Relaxed structures from a DFT study of interstitial H in amorphous In-Ga oxide (In:Ga = 1:2)

They can include metastable forms and reference structures, such as a clean host or a free molecule. Learned potentials proposed many of the starting structures, and made any amorphous part.

A periodic cell (Ga48HIn24O108, charge +1), relaxed in r2SCAN:
181
Lattice="13.1035 0 0 0 13.1035 0 0 0 13.1035" pbc="T T T"
O 5.403 1.088 0.013
O 3.069 10.028 0.034
O 2.984 12.883 0.03
Ga 4.521 6.202 0.235
In 9.27 10.319 0.24
O 0.689 8.245 0.48
In 7.309 1.289 0.771
O 6.451 6.512 0.867
O 8.58 8.412 0.853
O 0.508 11.176 0.872
O 5.953 9.49 1.027
Ga 3.288 1.261 1.09
O 10.855 0.741 1.189
O 8.669 2.826 1.225
O 6.058 3.337 1.168
O 3.641 7.8 1.223
In 7.764 4.797 1.315
O 9.698 5.943 1.354
Ga 11.679 5.329 1.481
Ga 4.175 9.578 1.487
Ga 0.418 3.112 1.631
O 11 9.906 1.599
O 11.598 3.43 1.745
Ga 6.904 8.079 1.748
O 9.074 11.719 1.726
O 4.197 5.38 1.91
O 1.692 1.869 2.075
Ga 10.212 2.302 2.059
O 0.448 4.835 2.282
O 11.981 6.969 2.347
Ga 0.53 7.84 2.304
In 10.097 7.917 2.3
In 11.051 11.965 2.363
O 7.109 0.212 2.591
O 4.155 0.9 2.625
Ga 5.172 3.979 2.663
In 1.293 11.094 2.839
O 3.283 10.195 2.935
Ga 3.616 6.806 2.981
O 1.795 6.903 3.271
O 7.749 7.73 3.333
O 0.241 9.352 3.322
Ga 8.151 11.98 3.285
O 6.891 4.807 3.371
O 12.703 12.379 3.422
O 4.957 8.132 3.492
Ga 2.788 1.558 3.744
O 3.804 3.273 3.705
O 9.683 2.304 3.832
O 2.103 12.69 3.909
Ga 0.62 5.5 4.026
In 5.657 0.467 4.051
O 7.541 10.463 4.154
O 9.787 12.332 4.247
O 10.111 8.666 4.253
O 6.421 2.443 4.54
In 6.298 6.596 4.489
Ga 4.365 9.63 4.489
O 4.339 5.925 4.587
O 5.005 11.467 4.71
In 8.214 3.548 4.835
Ga 8.342 8.879 4.83
Ga 0.414 0.106 4.872
O 1.325 1.81 4.877
O 12.455 4.099 4.913
In 12.072 8.919 4.919
O 12.788 6.812 5.048
H 5.817 2.9 5.162
Ga 3.638 4.358 5.198
O 9.754 5.198 5.189
O 3.999 0.916 5.346
O 1.832 4.697 5.29
In 10.194 1.034 5.386
O 7.21 12.846 5.443
In 3.111 12.02 5.643
O 2.899 9.842 5.67
Ga 0.742 3.261 5.777
O 11.632 10.84 5.755
Ga 6.562 11.067 5.779
O 7.635 7.469 5.921
O 5.733 9.315 5.923
Ga 9.907 11.29 5.855
O 12.159 0.916 5.975
Ga 11.374 4.925 6.136
O 1.063 12.195 6.306
O 7.337 4.825 6.416
O 8.725 10.027 6.44
O 8.75 2.124 6.485
O 4.652 3.568 6.481
Ga 8.734 6.07 6.453
Ga 0.393 7.116 6.763
Ga 4.519 1.762 6.885
O 12.883 8.821 6.851
O 9.539 12.686 7.027
Ga 7.683 0.45 7.148
O 2.177 7.439 7.184
O 5.16 6.517 7.305
Ga 5.852 8.297 7.447
Ga 2.688 9.249 7.372
In 12.959 10.89 7.395
O 12.586 5.7 7.472
O 0.517 2.872 7.555
O 10.681 3.93 7.554
O 3.68 12.023 7.62
O 6.043 1.18 7.727
Ga 12.739 1.289 7.728
O 6.808 11.44 7.702
Ga 6.265 5.051 7.899
Ga 3.411 6.321 7.95
O 9.734 6.393 7.902
O 2.565 4.718 8.088
O 3.182 1.632 8.177
Ga 9.578 2.549 8.203
Ga 8.284 10.271 8.33
O 4.252 8.962 8.362
O 11.125 1.482 8.55
O 1.538 10.148 8.526
O 7.177 8.786 8.608
Ga 2.56 13.069 8.72
O 0.636 0.061 8.777
O 8.42 1.154 8.914
In 0.56 4.541 8.897
O 5.669 3.786 9.041
In 5.12 11.375 9.04
Ga 10.482 5.01 9.125
O 9.768 9.252 9.132
O 11.733 11.303 9.06
O 7.148 6.038 9.235
In 10.269 12.856 9.18
In 3.644 3.345 9.281
In 8.734 7.47 9.422
O 9.126 3.751 9.632
In 6.53 1.893 9.713
O 8.768 11.56 9.724
O 3.684 6.603 9.757
O 12.003 4.13 10.097
O 3.416 12.215 10.124
O 0.715 6.329 10.166
Ga 11.007 10.027 10.213
Ga 4.137 8.417 10.28
Ga 1.12 9.789 10.258
O 6.195 12.852 10.43
O 10.315 6.339 10.455
O 2.121 4.013 10.639
O 5.182 9.953 10.586
O 12.582 9.025 10.748
Ga 0.209 13.08 10.659
O 4.594 2.148 10.772
Ga 2.355 5.906 10.874
O 1.562 1.148 10.997
O 2.389 8.682 10.988
O 11.53 0.24 11.091
Ga 7.794 12.26 11.136
In 6.549 5.942 11.19
O 0.906 11.387 11.249
In 12.162 6.888 11.293
Ga 8.789 3.511 11.452
O 7.964 7.676 11.452
In 4.362 0.186 11.556
O 7.151 2.692 11.613
O 5.125 7.548 11.758
Ga 1.873 2.663 11.918
Ga 11.954 3.709 11.898
O 10.772 10.689 11.93
In 6.456 9.162 12.021
O 10.381 2.72 12.071
O 5.069 4.83 12.095
O 7.618 10.816 12.225
O 8.666 0.347 12.29
O 8.344 5.153 12.275
Ga 10.46 0.858 12.466
Ga 5.211 2.991 12.49
O 2.705 6.355 12.567
Ga 9.304 6.9 12.627
O 10.883 7.9 12.649
O 11.991 5.332 12.75
O 0.294 2.951 12.832
Ga 1.925 11.454 12.831
Ga 2.411 8.203 12.874
In 12.288 9.668 13.048
O 3.31 2.735 13.069

A periodic cell (Ga48HIn24O108, charge +1), relaxed in HSE06:
181
Lattice="13.1035 0 0 0 13.1035 0 0 0 13.1035" pbc="T T T"
O 5.443 1.101 0.006
O 3.085 10.034 0.032
O 3.003 12.889 0.026
Ga 4.514 6.212 0.226
In 9.273 10.335 0.238
O 0.697 8.268 0.488
In 7.318 1.28 0.795
O 6.468 6.508 0.853
O 8.611 8.429 0.853
O 0.537 11.173 0.866
O 5.955 9.481 1.005
Ga 3.268 1.259 1.104
O 10.835 0.738 1.189
O 8.663 2.819 1.234
O 6.071 3.355 1.165
O 3.644 7.806 1.213
In 7.774 4.796 1.317
O 9.695 5.954 1.362
Ga 11.677 5.331 1.476
Ga 4.182 9.576 1.488
Ga 0.413 3.118 1.628
O 11.01 9.93 1.59
O 11.595 3.431 1.745
Ga 6.93 8.083 1.706
O 9.071 11.7 1.746
O 4.204 5.399 1.9
O 1.687 1.878 2.08
Ga 10.211 2.306 2.063
O 0.432 4.833 2.287
O 11.984 6.976 2.328
Ga 0.532 7.843 2.304
In 10.121 7.933 2.281
In 11.04 11.975 2.369
O 7.099 0.201 2.605
O 4.14 0.874 2.63
Ga 5.178 4.005 2.646
In 1.29 11.091 2.836
O 3.285 10.207 2.926
Ga 3.613 6.815 2.974
O 1.796 6.895 3.251
O 7.721 7.762 3.313
O 0.245 9.351 3.326
Ga 8.146 11.978 3.298
O 6.896 4.809 3.37
O 12.694 12.374 3.417
O 4.923 8.141 3.496
O 3.83 3.26 3.68
Ga 2.791 1.545 3.751
O 9.683 2.31 3.836
O 2.089 12.669 3.926
Ga 0.626 5.498 4.024
In 5.65 0.467 4.061
O 10.111 8.657 4.231
O 7.55 10.474 4.188
O 9.779 12.342 4.252
In 6.296 6.625 4.449
Ga 4.348 9.637 4.493
O 6.44 2.429 4.579
O 4.362 5.914 4.563
O 4.991 11.464 4.733
In 8.212 3.551 4.85
Ga 8.346 8.876 4.826
Ga 0.408 0.094 4.873
O 1.327 1.796 4.877
O 12.47 4.101 4.923
In 12.063 8.921 4.904
O 12.806 6.82 5.025
H 5.821 2.894 5.174
Ga 3.654 4.349 5.167
O 9.759 5.175 5.208
O 1.848 4.678 5.261
O 3.994 0.905 5.351
In 10.206 1.038 5.375
O 7.189 12.841 5.465
O 2.896 9.849 5.683
In 3.095 12.017 5.663
Ga 0.756 3.255 5.771
O 11.607 10.825 5.755
Ga 6.541 11.059 5.798
O 7.652 7.44 5.874
O 5.728 9.289 5.911
Ga 9.889 11.294 5.859
O 12.158 0.921 5.971
Ga 11.377 4.901 6.144
O 1.039 12.183 6.311
O 8.776 2.13 6.479
O 4.636 3.548 6.452
O 7.362 4.803 6.463
Ga 8.736 6.061 6.456
O 8.738 10.013 6.453
Ga 0.391 7.116 6.739
O 12.877 8.816 6.822
Ga 4.518 1.761 6.887
O 9.53 12.701 7.011
Ga 7.698 0.519 7.116
O 2.17 7.427 7.175
O 5.161 6.508 7.335
Ga 2.669 9.236 7.372
In 12.943 10.868 7.38
O 0.512 2.877 7.548
O 12.592 5.703 7.455
Ga 5.821 8.302 7.452
O 10.696 3.926 7.57
O 3.652 12.027 7.638
O 6.04 1.167 7.727
Ga 12.741 1.292 7.726
O 6.762 11.361 7.711
Ga 6.283 5.064 7.932
O 9.72 6.385 7.914
Ga 3.407 6.323 7.959
O 2.558 4.724 8.112
O 3.192 1.639 8.188
Ga 9.595 2.549 8.214
Ga 8.261 10.244 8.332
O 4.225 8.936 8.358
O 11.125 1.461 8.546
O 1.508 10.122 8.52
O 7.182 8.734 8.587
Ga 2.557 13.087 8.739
O 0.639 0.082 8.791
O 8.414 1.175 8.896
In 0.554 4.551 8.887
O 5.651 3.76 9.001
O 11.713 11.287 9.036
In 5.111 11.407 9.049
Ga 10.485 5.013 9.13
In 10.261 12.84 9.148
O 9.734 9.248 9.176
In 3.641 3.347 9.285
O 7.156 6.008 9.292
In 8.728 7.453 9.435
O 9.151 3.749 9.638
In 6.526 1.899 9.704
O 8.751 11.579 9.701
O 3.66 6.612 9.764
O 12.014 4.132 10.095
O 3.436 12.254 10.137
O 0.701 6.316 10.184
Ga 11.005 10.022 10.214
Ga 4.128 8.416 10.278
Ga 1.113 9.794 10.26
O 6.197 12.862 10.436
O 10.326 6.345 10.452
O 2.134 4.013 10.648
O 5.19 9.945 10.551
Ga 0.201 13.087 10.667
O 4.603 2.161 10.776
O 12.58 9.029 10.75
Ga 2.346 5.902 10.877
O 1.541 1.155 11.021
O 2.389 8.701 10.992
O 11.52 0.228 11.092
Ga 7.796 12.266 11.131
In 6.568 5.959 11.242
O 0.917 11.396 11.245
In 12.157 6.89 11.296
Ga 8.795 3.518 11.448
O 7.968 7.679 11.47
In 4.379 0.215 11.568
O 7.154 2.716 11.58
O 5.131 7.559 11.751
Ga 1.88 2.669 11.924
Ga 11.957 3.713 11.895
O 10.774 10.672 11.934
In 6.449 9.178 11.997
O 10.385 2.722 12.07
O 5.08 4.838 12.103
O 7.633 10.809 12.206
O 8.66 0.345 12.3
O 8.365 5.155 12.287
Ga 10.453 0.862 12.461
Ga 5.231 2.996 12.49
O 2.707 6.373 12.559
Ga 9.316 6.904 12.635
O 11.979 5.331 12.747
O 10.899 7.893 12.656
O 0.302 2.975 12.834
Ga 1.946 11.459 12.824
Ga 2.413 8.218 12.873
O 3.322 2.713 13.068
In 12.294 9.676 13.053

A periodic cell (Ga48HIn24O108, charge -1), relaxed in r2SCAN:
181
Lattice="13.1035 0 0 0 13.1035 0 0 0 13.1035" pbc="T T T"
O 5.355 1.177 0.01
O 3.13 9.963 0.024
O 3.058 12.837 0.023
In 9.334 10.289 0.174
Ga 4.505 6.11 0.301
O 0.713 8.236 0.444
O 0.575 11.177 0.845
O 6.448 6.518 0.871
Ga 3.262 1.285 1.018
O 6.009 3.529 1.022
O 8.565 8.512 0.952
O 5.954 9.48 1.065
O 10.811 0.741 1.163
O 8.584 2.801 1.159
O 3.65 7.73 1.217
In 7.761 4.838 1.34
O 9.709 5.931 1.301
In 6.896 1.537 1.374
Ga 11.667 5.296 1.511
Ga 4.181 9.506 1.518
O 11.074 9.949 1.535
Ga 0.37 3.083 1.599
O 9.091 11.706 1.645
O 11.541 3.389 1.736
Ga 6.927 8.074 1.784
O 1.647 1.855 2.022
Ga 10.11 2.289 2.041
O 4.224 5.308 1.981
In 10.166 7.946 2.186
O 0.394 4.792 2.291
O 12.003 6.953 2.343
Ga 0.547 7.839 2.28
In 11.026 11.976 2.351
O 6.822 12.838 2.45
O 4.053 0.881 2.572
Ga 5.209 3.822 2.72
In 1.265 11.09 2.837
O 3.228 10.156 2.911
Ga 3.621 6.747 3.007
O 1.793 6.855 3.21
Ga 8.12 11.829 3.191
O 6.357 2.267 3.322
O 0.226 9.341 3.301
O 6.844 4.79 3.448
O 7.691 7.662 3.392
O 12.684 12.418 3.379
O 4.91 8.118 3.491
Ga 2.74 1.575 3.716
O 9.481 2.238 3.783
O 3.735 3.263 3.761
O 2.055 12.685 3.903
In 5.567 0.381 3.991
Ga 0.6 5.501 4.031
O 10.111 8.748 4.124
O 7.544 10.394 4.2
O 9.732 12.301 4.166
Ga 4.29 9.593 4.484
In 6.276 6.556 4.563
O 4.292 5.944 4.66
O 4.94 11.423 4.663
O 1.259 1.82 4.828
In 7.606 3.161 4.843
Ga 8.38 8.809 4.831
Ga 0.362 0.117 4.865
O 12.424 4.137 4.935
In 12.038 8.896 4.905
O 12.908 6.887 5.045
Ga 3.591 4.361 5.234
O 10.014 5.701 5.231
O 3.974 0.899 5.309
In 10.13 1.045 5.345
O 1.786 4.699 5.295
O 7.125 12.87 5.395
O 2.816 9.846 5.627
In 3.074 12.035 5.611
H 6.199 2.32 5.749
O 11.666 10.88 5.665
Ga 6.497 11.063 5.714
Ga 0.697 3.257 5.775
Ga 9.923 11.296 5.793
O 5.665 9.315 5.917
O 12.11 0.94 5.961
O 7.609 7.481 5.997
Ga 11.4 5.025 6.181
O 1.029 12.24 6.323
O 7.344 4.833 6.382
O 8.888 9.925 6.422
O 8.703 2.127 6.454
Ga 8.768 6.056 6.458
Ga 4.751 1.837 6.718
O 4.396 3.67 6.693
Ga 0.437 7.195 6.781
O 12.744 8.828 6.887
O 9.505 12.693 6.916
Ga 7.675 0.332 7.158
O 2.199 7.565 7.218
O 5.18 6.528 7.293
Ga 5.91 8.288 7.415
Ga 2.777 9.402 7.392
In 12.906 10.899 7.378
O 12.611 5.777 7.49
O 0.499 2.865 7.562
O 10.673 3.943 7.551
O 6.845 11.391 7.601
O 3.616 11.757 7.58
Ga 12.713 1.266 7.733
O 5.98 0.948 7.802
Ga 6.29 5.072 7.906
Ga 3.418 6.399 7.934
O 3.278 1.55 8.002
O 9.635 6.314 8.04
O 2.491 4.844 8.111
Ga 9.569 2.526 8.15
Ga 8.376 10.222 8.237
O 4.308 8.968 8.366
O 1.488 10.151 8.507
O 11.1 1.443 8.558
O 7.212 8.8 8.592
Ga 2.633 13.04 8.591
O 0.716 0.108 8.782
O 8.408 1.137 8.841
In 0.535 4.576 8.889
In 3.64 3.314 9.043
O 5.71 3.732 8.957
In 5.199 11.403 9.005
O 9.84 9.17 9.123
O 11.706 11.367 9.055
Ga 10.423 4.975 9.177
O 7.096 6.061 9.283
In 8.693 7.481 9.473
In 10.258 12.951 9.519
O 8.75 11.493 9.562
In 6.534 1.86 9.666
O 9.129 3.683 9.652
O 3.738 6.627 9.743
O 3.484 12.242 10.034
O 11.983 4.17 10.096
O 0.743 6.325 10.22
Ga 1.167 9.774 10.242
Ga 11.05 10.023 10.153
Ga 4.2 8.441 10.272
O 6.208 12.84 10.443
O 2.153 3.995 10.544
O 10.295 6.318 10.606
O 5.246 9.986 10.573
O 4.567 2.184 10.689
O 12.622 9.029 10.745
Ga 0.431 13.099 10.664
Ga 2.431 5.867 10.829
O 2.436 8.677 10.967
Ga 7.823 12.191 11.016
O 1.79 1.128 11.053
O 11.829 0.358 11.156
In 6.541 5.981 11.25
O 1.01 11.363 11.245
In 12.223 6.914 11.347
In 4.331 0.252 11.505
O 9.164 0.256 11.487
O 7.097 2.686 11.529
Ga 8.754 3.422 11.475
O 8 7.674 11.516
O 5.144 7.6 11.759
Ga 1.914 2.724 11.874
Ga 11.948 3.733 11.89
O 10.822 10.707 11.864
O 5.007 4.87 12.027
O 10.396 2.743 12.101
In 6.465 9.197 12.071
O 7.668 10.838 12.204
O 8.328 5.096 12.261
Ga 10.607 0.88 12.434
Ga 5.23 3.02 12.376
O 2.713 6.308 12.547
Ga 9.438 6.731 12.459
O 10.892 7.918 12.701
O 0.302 2.969 12.781
O 11.983 5.34 12.774
Ga 2.451 8.154 12.846
Ga 2.019 11.404 12.835
In 12.359 9.724 12.998
O 3.304 2.803 13.059

A periodic cell (Ga48HIn24O108, charge -1), relaxed in HSE06:
181
Lattice="13.1035 0 0 0 13.1035 0 0 0 13.1035" pbc="T T T"
O 5.423 1.183 0
O 3.151 9.969 0.028
O 3.059 12.853 0.017
In 9.331 10.308 0.173
Ga 4.499 6.103 0.305
O 0.728 8.257 0.456
O 0.601 11.165 0.84
O 6.463 6.51 0.852
O 8.602 8.514 0.928
Ga 3.201 1.28 1.046
O 6.021 3.539 1.032
O 5.96 9.467 1.032
O 10.787 0.737 1.159
O 8.578 2.804 1.181
O 3.659 7.729 1.21
In 7.771 4.836 1.338
O 9.707 5.941 1.308
In 6.896 1.548 1.403
Ga 11.656 5.302 1.501
Ga 4.194 9.496 1.526
O 11.078 9.966 1.528
Ga 0.354 3.091 1.595
O 11.533 3.391 1.733
Ga 6.957 8.075 1.726
O 9.085 11.685 1.666
O 1.62 1.86 2.038
Ga 10.107 2.291 2.048
O 4.236 5.319 1.986
In 10.183 7.959 2.174
O 0.372 4.792 2.294
O 12.003 6.962 2.319
Ga 0.548 7.837 2.283
In 11.015 11.981 2.355
O 6.829 12.859 2.479
O 4.034 0.871 2.578
Ga 5.217 3.83 2.722
In 1.267 11.085 2.835
O 3.236 10.168 2.906
Ga 3.618 6.752 3.007
O 1.793 6.843 3.195
Ga 8.117 11.836 3.21
O 6.343 2.274 3.332
O 0.234 9.338 3.307
O 7.668 7.7 3.357
O 12.677 12.402 3.374
O 6.855 4.796 3.454
O 4.877 8.132 3.492
Ga 2.747 1.573 3.739
O 3.734 3.265 3.745
O 9.485 2.235 3.789
O 2.046 12.662 3.924
In 5.557 0.386 4.004
Ga 0.6 5.49 4.028
O 10.111 8.727 4.115
O 7.55 10.409 4.224
O 9.732 12.305 4.169
In 6.276 6.589 4.513
Ga 4.28 9.606 4.492
O 4.313 5.943 4.647
O 4.925 11.429 4.694
O 1.264 1.802 4.842
Ga 8.379 8.811 4.822
Ga 0.356 0.101 4.864
In 7.593 3.17 4.858
O 12.441 4.128 4.941
In 12.033 8.897 4.893
O 12.909 6.885 5.021
Ga 3.603 4.363 5.215
O 10.025 5.674 5.24
O 3.971 0.901 5.319
In 10.133 1.046 5.34
O 1.796 4.687 5.279
O 7.107 12.869 5.407
O 2.821 9.855 5.649
In 3.057 12.037 5.643
O 11.638 10.856 5.678
Ga 6.484 11.062 5.731
H 6.223 2.31 5.751
Ga 0.712 3.25 5.775
Ga 9.905 11.299 5.799
O 7.623 7.453 5.941
O 5.665 9.295 5.904
O 12.105 0.939 5.954
Ga 11.403 4.995 6.182
O 0.999 12.219 6.322
O 7.373 4.809 6.423
Ga 8.773 6.048 6.449
O 8.883 9.922 6.427
O 8.717 2.125 6.452
Ga 4.726 1.84 6.74
O 4.394 3.662 6.665
Ga 0.427 7.176 6.753
O 12.763 8.819 6.854
O 9.489 12.707 6.898
Ga 7.684 0.392 7.132
O 2.19 7.52 7.195
O 5.183 6.518 7.322
Ga 5.871 8.295 7.419
Ga 2.735 9.344 7.387
In 12.894 10.877 7.372
O 12.619 5.763 7.477
O 0.487 2.865 7.558
O 10.681 3.935 7.558
O 6.807 11.351 7.61
O 3.607 11.827 7.606
Ga 12.712 1.262 7.726
O 5.984 0.964 7.799
Ga 6.309 5.076 7.926
Ga 3.419 6.382 7.943
O 3.276 1.582 8.034
O 9.628 6.31 8.039
O 2.495 4.828 8.132
Ga 9.58 2.521 8.157
Ga 8.351 10.207 8.235
O 4.27 8.938 8.352
O 1.471 10.121 8.502
O 11.098 1.42 8.552
O 7.212 8.76 8.565
Ga 2.635 13.081 8.636
O 0.718 0.121 8.787
O 8.403 1.154 8.836
O 5.698 3.718 8.934
In 0.537 4.574 8.883
O 11.697 11.347 9.045
In 5.188 11.45 9.006
In 3.647 3.325 9.08
Ga 10.427 4.979 9.171
O 9.811 9.167 9.151
O 7.105 6.032 9.325
In 8.685 7.466 9.471
O 8.743 11.501 9.536
In 10.26 12.938 9.515
In 6.535 1.87 9.663
O 9.151 3.685 9.651
O 3.709 6.634 9.747
O 11.993 4.174 10.092
O 3.506 12.288 10.064
O 0.73 6.315 10.229
Ga 1.162 9.778 10.246
Ga 11.047 10.01 10.155
Ga 4.189 8.443 10.262
O 6.217 12.852 10.443
O 5.248 9.987 10.525
O 2.163 4.003 10.563
O 10.299 6.321 10.598
O 4.581 2.191 10.706
O 12.623 9.029 10.747
Ga 0.425 13.102 10.667
Ga 2.416 5.872 10.836
O 1.761 1.148 11.049
O 2.438 8.694 10.974
Ga 7.829 12.192 10.997
O 11.824 0.341 11.159
O 1.029 11.371 11.24
In 6.553 5.997 11.286
In 12.214 6.908 11.339
O 9.178 0.239 11.472
In 4.37 0.27 11.537
O 7.108 2.717 11.503
Ga 8.764 3.442 11.463
O 8.003 7.681 11.514
O 5.157 7.616 11.731
Ga 1.92 2.727 11.882
Ga 11.951 3.735 11.884
O 10.823 10.68 11.871
O 5.023 4.872 12.043
In 6.454 9.218 12.031
O 10.399 2.744 12.094
O 7.678 10.833 12.181
O 8.346 5.106 12.269
Ga 10.603 0.884 12.426
Ga 5.257 3.019 12.386
O 2.722 6.324 12.543
Ga 9.441 6.747 12.46
O 10.915 7.905 12.697
O 0.307 2.984 12.783
O 11.976 5.337 12.767
Ga 2.46 8.167 12.849
Ga 2.039 11.403 12.829
In 12.361 9.719 13.006
O 3.312 2.767 13.064

A periodic cell (Ga48HIn24O108, charge +1), relaxed in r2SCAN:
181
Lattice="13.1035 0 0 0 13.1035 0 0 0 13.1035" pbc="T T T"
O 3.169 10.019 0.025
O 3.065 12.889 0.032
O 5.507 1.179 0.085
In 9.322 10.32 0.174
Ga 4.51 6.129 0.289
O 0.737 8.29 0.469
O 6.497 6.528 0.795
O 8.641 8.422 0.83
O 0.584 11.191 0.839
O 5.997 9.496 1.02
O 10.806 0.733 1.147
Ga 3.298 1.3 1.073
O 6.063 3.517 1.125
O 3.676 7.783 1.226
O 8.615 2.844 1.256
In 7.832 4.873 1.332
O 9.757 5.971 1.35
Ga 11.714 5.334 1.446
Ga 4.228 9.559 1.519
O 11.052 9.926 1.543
In 6.948 1.593 1.562
Ga 0.397 3.088 1.62
O 11.588 3.427 1.717
Ga 6.966 8.086 1.7
O 9.074 11.689 1.682
O 1.67 1.839 2.034
Ga 10.194 2.303 2.018
O 4.3 5.381 2.004
O 0.445 4.819 2.259
O 12.03 6.974 2.325
Ga 0.557 7.882 2.285
In 10.165 7.95 2.275
In 11.03 11.972 2.35
O 4.137 0.897 2.612
O 6.851 12.915 2.569
Ga 5.296 3.901 2.791
In 1.297 11.122 2.821
O 3.27 10.188 2.925
Ga 3.61 6.82 2.98
Ga 8.133 11.843 3.245
O 1.784 6.901 3.252
O 7.757 7.747 3.303
O 0.251 9.38 3.315
O 6.931 4.917 3.405
O 12.693 12.408 3.381
O 4.927 8.164 3.488
O 3.724 3.272 3.62
Ga 2.75 1.536 3.715
O 6.456 2.399 3.674
O 9.631 2.233 3.773
O 2.09 12.692 3.928
Ga 0.535 5.532 3.992
In 5.593 0.43 4.111
O 10.14 8.693 4.217
O 7.511 10.404 4.207
O 9.753 12.276 4.195
In 6.263 6.673 4.472
Ga 4.304 9.631 4.509
O 4.291 5.992 4.642
In 8.052 3.459 4.734
O 1.272 1.825 4.814
Ga 8.38 8.846 4.835
O 4.928 11.452 4.764
Ga 0.367 0.118 4.858
O 12.382 4.112 4.852
In 12.093 8.959 4.924
Ga 3.486 4.419 4.984
O 12.752 6.847 5.036
O 9.693 5.123 5.142
O 1.719 4.729 5.276
O 3.95 0.944 5.351
In 10.151 1.016 5.352
O 7.144 12.856 5.434
Ga 0.642 3.246 5.725
O 2.844 9.845 5.694
In 3.043 12.023 5.698
O 11.645 10.868 5.752
Ga 6.506 11.05 5.768
O 7.644 7.439 5.895
O 5.689 9.271 5.91
Ga 9.91 11.299 5.85
O 12.131 0.967 5.951
Ga 11.298 4.889 6.101
O 1.005 12.221 6.303
O 8.67 2.145 6.397
O 7.244 4.769 6.407
Ga 8.676 5.981 6.394
O 8.808 9.963 6.432
O 4.186 3.556 6.471
Ga 0.345 7.102 6.761
Ga 4.453 1.702 6.928
O 12.913 8.838 6.859
O 9.507 12.723 6.936
Ga 7.688 0.423 7.116
H 3.515 3.912 7.139
O 2.143 7.388 7.195
O 12.557 5.665 7.446
O 5.175 6.516 7.355
Ga 2.623 9.199 7.372
In 12.929 10.924 7.429
O 0.506 2.853 7.516
O 10.708 3.849 7.517
Ga 5.824 8.31 7.457
O 6.779 11.37 7.649
O 3.69 12.175 7.642
O 6.026 1.192 7.668
Ga 12.706 1.266 7.733
O 9.68 6.286 7.855
Ga 6.32 5.103 7.972
Ga 3.426 6.345 7.984
Ga 9.56 2.5 8.137
O 2.648 4.683 8.113
O 3.183 1.718 8.267
Ga 8.321 10.198 8.267
O 4.206 8.931 8.354
O 11.085 1.416 8.545
O 1.542 10.171 8.521
O 7.204 8.723 8.574
O 0.679 0.08 8.785
Ga 2.601 0.057 8.835
O 8.383 1.144 8.815
O 5.6 3.719 8.865
In 0.576 4.516 8.856
In 5.13 11.421 9.013
Ga 10.505 4.949 9.08
O 9.83 9.16 9.091
O 11.708 11.351 9.083
O 7.176 5.979 9.343
In 8.762 7.414 9.4
In 3.666 3.348 9.488
In 10.264 12.928 9.517
O 9.166 3.699 9.602
O 8.754 11.474 9.564
In 6.571 1.917 9.655
O 3.685 6.598 9.784
O 12.038 4.091 10.064
O 0.729 6.331 10.103
Ga 11.028 9.998 10.157
O 3.497 12.25 10.177
Ga 4.166 8.427 10.278
Ga 1.163 9.798 10.255
O 10.361 6.298 10.395
O 6.238 12.865 10.391
O 5.228 9.968 10.524
Ga 0.381 0.006 10.676
O 2.09 4.05 10.68
O 12.626 9.034 10.729
O 4.686 2.118 10.809
O 1.745 1.192 10.93
Ga 2.339 5.943 10.894
O 2.416 8.678 10.99
Ga 7.836 12.201 11
O 11.796 0.37 11.159
In 12.18 6.893 11.239
O 1.005 11.391 11.248
In 6.589 6.003 11.313
Ga 8.815 3.524 11.43
O 8.009 7.722 11.443
O 9.152 0.286 11.455
O 7.14 2.823 11.49
In 4.513 0.17 11.635
O 5.142 7.6 11.75
Ga 11.986 3.72 11.871
O 10.81 10.703 11.866
Ga 1.899 2.674 11.952
In 6.473 9.213 11.999
O 10.399 2.781 12.117
O 5.046 4.845 12.061
O 7.645 10.873 12.214
O 8.416 5.185 12.281
Ga 10.577 0.91 12.423
Ga 5.336 3.004 12.46
O 2.708 6.353 12.592
Ga 9.346 6.93 12.611
O 10.924 7.913 12.6
O 12.063 5.346 12.718
O 0.292 2.908 12.817
Ga 2.028 11.443 12.829
Ga 2.466 8.214 12.878
In 12.348 9.71 12.994
O 3.351 2.769 13.064
